Relaxed structures: P63/m Nb3Te4(10-10) on P4/nmm WO3(001)

2 cells of Nb3Te4(10-10) on 3 of WO3(001), with [0001] along [110]; the film is strained by +4.6% and +2.8% in the plane and −3.4% along its normal. The learned potential PET-MAD placed the film on the substrate, for up to three pairs of terminations. DFT then relaxed up to 6 Å on each side of the interface, with the rest of the substrate held and the rest of the film rigid, and the same atoms of each slab alone.

The interface (24 Nb, 108 O, 32 Te and 36 W atoms), relaxed in r2SCAN+rVV10:
200
Lattice="5.3025 5.3025 0 -10.6049 5.3025 0 0 0 56" pbc="T T F"
O 0 2.65 7.401
O -5.303 7.953 7.401
O 0 7.953 7.401
W -5.297 2.653 9.085
W 0.006 2.653 9.085
W -5.297 7.955 9.085
O -1.353 1.298 9.362
O -6.662 3.998 9.35
O -3.957 4.006 9.35
O -1.36 3.998 9.35
O 1.346 4.006 9.35
O 3.942 3.998 9.35
O -9.254 6.601 9.36
O -6.656 6.601 9.362
O -3.952 6.601 9.36
O -1.353 6.601 9.362
O 1.351 6.601 9.36
O -3.957 9.309 9.35
W -7.949 5.304 9.776
W -2.647 5.304 9.776
W 2.656 5.304 9.776
O -5.305 2.655 11.408
O -0.003 2.655 11.408
O -5.305 7.958 11.408
O -7.952 5.3 11.494
O -2.65 5.3 11.494
O 2.653 5.3 11.494
W -5.302 2.651 13.163
W 0 2.651 13.163
W -5.302 7.954 13.163
O -1.326 1.326 13.419
O 1.326 1.326 13.419
O -6.628 3.977 13.419
O -3.977 3.977 13.419
O -1.326 3.977 13.419
O 1.326 3.977 13.419
O 3.977 3.977 13.419
O -6.628 6.628 13.419
O -3.977 6.628 13.419
O -1.326 6.628 13.419
O 1.326 6.628 13.419
O -3.977 9.279 13.419
W -7.954 5.303 13.676
W -2.651 5.303 13.676
W 2.651 5.303 13.676
O -5.302 2.651 15.33
O 0 2.651 15.33
O -5.302 7.954 15.33
O -7.954 5.303 15.429
O -2.651 5.303 15.429
O 2.651 5.303 15.429
W -5.302 2.651 17.083
W 0 2.651 17.083
W -5.302 7.954 17.083
O -1.326 1.326 17.34
O 1.326 1.326 17.34
O -6.628 3.977 17.34
O -3.977 3.977 17.34
O -1.326 3.977 17.34
O 1.326 3.977 17.34
O 3.977 3.977 17.34
O -6.628 6.628 17.34
O -3.977 6.628 17.34
O -1.326 6.628 17.34
O 1.326 6.628 17.34
O -3.977 9.279 17.34
W -7.954 5.303 17.596
W -2.651 5.303 17.596
W 2.651 5.303 17.596
O -5.302 2.651 19.25
O 0 2.651 19.25
O -7.954 5.303 19.349
O -2.651 5.303 19.349
O 2.651 5.303 19.349
O -5.302 7.954 19.25
W -5.302 2.651 21.003
W 0 2.651 21.003
W -5.302 7.954 21.003
O -1.326 1.326 21.26
O 1.326 1.326 21.26
O -6.628 3.977 21.26
O -3.977 3.977 21.26
O -1.326 3.977 21.26
O 1.326 3.977 21.26
O 3.977 3.977 21.26
O -6.628 6.628 21.26
O -3.977 6.628 21.26
O -1.326 6.628 21.26
O 1.326 6.628 21.26
O -3.977 9.279 21.26
W -7.954 5.303 21.517
W -2.651 5.303 21.517
W 2.651 5.303 21.517
O -5.302 2.651 23.171
O 0 2.651 23.171
O -5.302 7.954 23.171
O -7.954 5.303 23.27
O -2.651 5.303 23.27
O 2.651 5.303 23.27
W -5.302 2.651 24.924
W 0 2.651 24.924
W -5.302 7.954 24.924
O -1.326 1.326 25.18
O 1.326 1.326 25.18
O -6.628 3.977 25.18
O -3.977 3.977 25.18
O -1.326 3.977 25.18
O 1.326 3.977 25.18
O 3.977 3.977 25.18
O -6.628 6.628 25.18
O -3.977 6.628 25.18
O -1.326 6.628 25.18
O 1.326 6.628 25.18
O -3.977 9.279 25.18
W 2.663 5.314 25.339
W -7.949 5.3 25.46
W -2.655 5.305 25.478
O -5.281 2.666 27.07
O -5.315 7.95 27.089
O -0.234 2.438 27.193
O -7.972 5.341 27.216
O -2.628 5.29 27.231
O 2.763 5.378 27.204
W -5.293 2.689 28.788
W -5.273 7.947 28.807
W -0.014 2.641 28.893
O 1.326 3.918 28.889
O -6.572 4.011 29.101
W 2.656 5.299 29.104
O 1.351 6.658 29.069
O -4.006 6.638 29.204
O -3.974 9.248 29.2
O -6.57 9.335 29.183
O -3.966 3.938 29.31
O -6.638 6.727 29.256
O -1.263 6.689 29.283
O 1.245 1.338 29.361
O -1.256 3.965 29.385
W -7.934 5.303 29.45
W -2.635 5.327 29.547
O -1.345 1.406 29.845
O 2.253 5.068 30.96
O -7.833 5.153 31.146
O -2.688 5.413 31.239
Nb -1.706 1.146 32.026
Nb 1.362 4.221 32.466
Te -5.071 9.935 32.497
Te -7.622 7.478 32.79
Te -1.217 3.608 33.388
Te 1.333 6.636 33.704
Nb 0.471 1.499 34.118
Nb 3.329 4.607 34.274
Te -8.102 5.162 35.58
Te -5.412 7.852 35.596
Te 1.412 3.614 36.139
Te -4.306 4.119 36.134
Te -1.611 6.707 36.096
Te -1.205 1.065 36.305
Nb -1.56 3.946 36.615
Nb 1.165 6.651 36.623
Nb -6.369 6.111 37.579
Nb -3.717 8.762 37.579
Nb -9.302 6.448 37.733
Nb -6.65 9.099 37.733
Nb -3.535 3.317 38.692
Nb -0.884 5.969 38.692
Te -6.494 3.606 39.094
Te -3.843 6.258 39.094
Te -0.757 3.207 39.18
Te 1.894 5.858 39.18
Te -7.58 7.391 39.729
Te -4.929 10.042 39.729
Nb -5.662 5.44 41.19
Nb -3.011 8.091 41.19
Te -3.721 3.476 41.61
Te -1.07 6.127 41.61
Te -7.98 5.107 42.704
Te -5.328 7.758 42.704
Nb -6.035 3.149 43.125
Nb -3.384 5.8 43.125
Te -1.498 3.914 44.626
Te 1.154 6.565 44.626
Te 2.207 2.865 44.921
Te 4.859 5.517 44.921
Te -5.306 5.074 45.222
Te -2.655 7.726 45.222
Nb -8.287 5.405 45.572
Nb -5.636 8.056 45.572
Nb -2.371 2.135 46.602
Nb 0.28 4.786 46.602
Nb -2.792 5.213 46.659
Nb -0.141 7.864 46.659
Nb -7.784 7.555 47.498
Nb -5.133 10.207 47.498
Te 0.017 2.398 48.303
Te -7.727 4.845 48.261
Te 2.668 5.05 48.303
Te -5.076 7.496 48.261
Te -3.726 3.492 48.61
Te -1.075 6.143 48.61

The strained slab of P63/m Nb3Te4(10-10) alone (24 Nb and 32 Te atoms), relaxed in r2SCAN+rVV10:
56
Lattice="5.3025 5.3025 0 -10.6049 5.3025 0 0 0 30.24" pbc="T T F"
Nb -1.554 1.347 6.974
Nb 1.097 3.998 6.974
Te -7.625 7.413 7.003
Te -4.974 10.064 7.003
Te -1.358 3.803 8.214
Te 1.293 6.454 8.214
Nb 0.65 1.791 8.624
Nb 3.301 4.442 8.624
Te -8.09 5.205 10.16
Te -5.439 7.857 10.16
Te -4.307 4.098 10.707
Te -1.656 6.75 10.707
Te -1.212 1.009 10.777
Te 1.439 3.66 10.777
Nb -1.539 3.983 11.202
Nb 1.112 6.634 11.202
Nb -6.372 6.131 12.157
Nb -3.721 8.783 12.157
Nb -9.305 6.468 12.311
Nb -6.654 9.12 12.311
Nb -3.539 3.338 13.271
Nb -0.888 5.989 13.271
Te -6.497 3.627 13.673
Te -3.846 6.278 13.673
Te -0.761 3.227 13.759
Te 1.89 5.879 13.759
Te -7.584 7.411 14.307
Te -4.933 10.062 14.307
Nb -5.666 5.46 15.768
Nb -3.015 8.112 15.768
Te -3.725 3.497 16.189
Te -1.073 6.148 16.189
Te -7.983 5.128 17.282
Te -5.332 7.779 17.282
Nb -6.039 3.17 17.704
Nb -3.388 5.821 17.704
Te -1.501 3.935 19.204
Te 1.15 6.586 19.204
Te -0.448 0.235 19.5
Te 2.204 2.886 19.5
Te -5.309 5.095 19.801
Te -2.658 7.746 19.801
Nb -8.291 5.425 20.151
Nb -5.639 8.076 20.151
Nb -2.375 2.155 21.181
Nb 0.276 4.806 21.181
Nb -2.796 5.233 21.238
Nb -0.145 7.884 21.238
Nb -7.787 7.576 22.077
Nb -5.136 10.227 22.077
Te -7.731 4.866 22.84
Te -5.08 7.517 22.84
Te 0.014 2.419 22.882
Te 2.665 5.07 22.882
Te -3.73 3.513 23.188
Te -1.079 6.164 23.188

The interface (24 Nb, 108 O, 32 Te and 36 W atoms), relaxed in r2SCAN+rVV10:
200
Lattice="5.3025 5.3025 0 -10.6049 5.3025 0 0 0 56" pbc="T T F"
O 0 2.65 7.221
O -5.303 7.953 7.221
O 0 7.953 7.221
W -5.297 2.653 8.905
W 0.006 2.653 8.905
W -5.297 7.955 8.905
O -1.353 1.298 9.182
O -6.662 3.998 9.17
O -3.957 4.006 9.17
O -1.36 3.998 9.17
O 1.346 4.006 9.17
O 3.942 3.998 9.17
O -9.254 6.601 9.18
O -6.656 6.601 9.182
O -3.952 6.601 9.18
O -1.353 6.601 9.182
O 1.351 6.601 9.18
O -3.957 9.309 9.17
W -7.949 5.304 9.596
W -2.647 5.304 9.596
W 2.656 5.304 9.596
O -5.305 2.655 11.228
O -0.003 2.655 11.228
O -5.305 7.958 11.228
O -7.952 5.3 11.314
O -2.65 5.3 11.314
O 2.653 5.3 11.314
W -5.302 2.651 12.983
W 0 2.651 12.983
W -5.302 7.954 12.983
O -1.326 1.326 13.239
O 1.326 1.326 13.239
O -6.628 3.977 13.239
O -3.977 3.977 13.239
O -1.326 3.977 13.239
O 1.326 3.977 13.239
O 3.977 3.977 13.239
O -6.628 6.628 13.239
O -3.977 6.628 13.239
O -1.326 6.628 13.239
O 1.326 6.628 13.239
O -3.977 9.279 13.239
W -7.954 5.303 13.496
W -2.651 5.303 13.496
W 2.651 5.303 13.496
O -5.302 2.651 15.15
O 0 2.651 15.15
O -7.954 5.303 15.249
O -2.651 5.303 15.249
O 2.651 5.303 15.249
O -5.302 7.954 15.15
W -5.302 2.651 16.903
W 0 2.651 16.903
W -5.302 7.954 16.903
O -1.326 1.326 17.16
O 1.326 1.326 17.16
O -6.628 3.977 17.16
O -3.977 3.977 17.16
O -1.326 3.977 17.16
O 1.326 3.977 17.16
O 3.977 3.977 17.16
O -6.628 6.628 17.16
O -3.977 6.628 17.16
O -1.326 6.628 17.16
O 1.326 6.628 17.16
O -3.977 9.279 17.16
W -7.954 5.303 17.416
W -2.651 5.303 17.416
W 2.651 5.303 17.416
O -5.302 2.651 19.07
O 0 2.651 19.07
O -5.302 7.954 19.07
O -7.954 5.303 19.169
O -2.651 5.303 19.169
O 2.651 5.303 19.169
W -5.302 2.651 20.823
W 0 2.651 20.823
W -5.302 7.954 20.823
O -1.326 1.326 21.08
O 1.326 1.326 21.08
O -6.628 3.977 21.08
O -3.977 3.977 21.08
O -1.326 3.977 21.08
O 1.326 3.977 21.08
O 3.977 3.977 21.08
O -6.628 6.628 21.08
O -3.977 6.628 21.08
O -1.326 6.628 21.08
O 1.326 6.628 21.08
O -3.977 9.279 21.08
W -7.954 5.303 21.337
W -2.651 5.303 21.337
W 2.651 5.303 21.337
O -5.302 2.651 22.991
O 0 2.651 22.991
O -5.302 7.954 22.991
O -7.954 5.303 23.09
O -2.651 5.303 23.09
O 2.651 5.303 23.09
W -5.302 2.651 24.744
W 0 2.651 24.744
W -5.302 7.954 24.744
O -1.326 1.326 25
O 1.326 1.326 25
O -6.628 3.977 25
O -3.977 3.977 25
O -1.326 3.977 25
O 1.326 3.977 25
O 3.977 3.977 25
O -6.628 6.628 25
O -3.977 6.628 25
O -1.326 6.628 25
O 1.326 6.628 25
O -3.977 9.279 25
W -7.954 5.302 25.312
W -2.651 5.302 25.259
W 2.652 5.3 25.273
O 0.036 2.638 26.934
O -5.322 2.684 26.921
O -5.333 7.982 26.925
O -2.636 5.287 27.013
O 2.649 5.301 27.025
O -7.955 5.301 27.068
W -5.298 2.66 28.643
W -5.304 7.948 28.647
W 0.019 2.642 28.656
O -3.999 6.657 28.939
O -1.293 1.346 29.014
O -3.994 3.959 29.003
O 1.317 3.951 29.044
O -1.299 6.656 28.992
O -6.599 9.258 29.039
O -1.279 3.94 29.097
O -6.606 6.651 29.143
O 1.3 6.664 29.063
O -3.996 9.256 29.149
O 1.314 1.343 29.167
O -6.603 3.957 29.165
W -2.637 5.304 29.211
W 2.661 5.301 29.265
W -7.95 5.29 29.424
O -2.742 5.419 30.902
O 2.709 5.287 30.968
O -7.955 5.303 31.171
Te 1.123 6.882 32.603
Te -1.319 4.056 32.817
Te -5.134 5.253 32.764
Te 2.585 2.856 32.936
Te -0.137 0.156 32.982
Te -2.46 7.774 32.982
Nb -7.969 5.373 33.481
Nb -5.278 8.023 33.643
Nb -2.349 2.193 34.606
Nb -5.227 3.085 34.643
Nb 0.693 4.989 34.556
Nb -3.053 5.327 34.622
Nb -7.426 7.49 35.577
Nb -4.684 10.095 35.593
Te 0.24 2.507 35.969
Te -7.244 4.742 36.1
Te 3.002 5.087 36.056
Te -4.653 7.328 36.209
Te -0.851 6.254 36.385
Te -3.478 3.58 36.688
Nb -1.621 1.732 38.074
Nb 1.03 4.383 38.074
Te -7.634 7.722 38.494
Te -4.982 10.373 38.494
Te -1.287 4.051 39.588
Te 1.364 6.702 39.588
Nb 0.657 2.093 40.01
Nb 3.308 4.744 40.01
Te -8.023 5.433 41.468
Te -5.372 8.085 41.468
Te -4.242 4.317 42.025
Te -1.591 6.968 42.025
Te -1.162 1.268 42.104
Te 1.489 3.92 42.104
Nb -1.466 4.205 42.512
Nb 1.185 6.856 42.512
Nb -6.304 6.38 43.462
Nb -3.653 9.031 43.462
Nb 1.368 1.415 43.616
Nb 4.019 4.066 43.616
Nb -3.478 3.571 44.577
Nb -0.827 6.223 44.577
Te -6.432 3.873 44.981
Te -3.781 6.525 44.981
Te -0.711 3.46 45.088
Te 1.94 6.112 45.088
Te -7.528 7.651 45.605
Te -4.877 10.302 45.605
Nb -5.644 5.746 47.097
Nb -2.993 8.397 47.097
Te -3.613 3.701 47.575
Te -0.962 6.353 47.575
Nb -6.129 3.568 48.73
Te -8.003 5.454 48.715
Nb -3.478 6.219 48.73
Te -5.352 8.106 48.715

The strained slab of P63/m Nb3Te4(10-10) alone (24 Nb and 32 Te atoms), relaxed in r2SCAN+rVV10:
56
Lattice="5.3025 5.3025 0 -10.6049 5.3025 0 0 0 30.24" pbc="T T F"
Te -1.322 4.207 7.048
Te 1.328 6.858 7.045
Te 0.053 0.182 7.43
Te 2.707 2.831 7.423
Te -5.05 5.28 7.369
Te -2.399 7.932 7.376
Nb -7.835 5.421 8.175
Nb -5.18 8.075 8.174
Nb -2.205 2.431 8.988
Nb 0.465 5.069 8.983
Nb -5.287 2.898 9.09
Nb -2.668 5.522 9.089
Nb -7.318 7.537 10.118
Nb -4.654 10.178 10.115
Te 0.294 2.586 10.438
Te 2.949 5.239 10.438
Te -7.19 4.765 10.74
Te -4.545 7.41 10.74
Te -3.485 3.711 11.046
Te -0.837 6.364 11.021
Nb -1.611 1.847 12.531
Nb 1.041 4.498 12.531
Te -10.274 5.185 12.952
Te -7.623 7.837 12.952
Te -1.277 4.165 14.045
Te 1.375 6.816 14.045
Nb 0.668 2.207 14.467
Nb 3.319 4.859 14.467
Te -8.013 5.548 15.925
Te -5.362 8.199 15.925
Te -4.231 4.431 16.482
Te -1.58 7.083 16.482
Te -1.151 1.383 16.561
Te 1.5 4.034 16.561
Nb -1.456 4.319 16.969
Nb 1.195 6.97 16.969
Nb -6.294 6.495 17.92
Nb -3.642 9.146 17.92
Nb 1.378 1.529 18.073
Nb 4.029 4.18 18.073
Nb -3.468 3.686 19.034
Nb -0.817 6.337 19.034
Te -6.421 3.988 19.438
Te -3.77 6.639 19.438
Te -0.7 3.575 19.545
Te 1.951 6.226 19.545
Te -10.169 5.114 20.062
Te -7.518 7.765 20.062
Nb -5.633 5.86 21.554
Nb -2.982 8.511 21.554
Te -3.603 3.816 22.032
Te -0.951 6.467 22.032
Nb -6.119 3.683 23.187
Te -7.993 5.569 23.172
Nb -3.467 6.334 23.187
Te -5.341 8.22 23.172
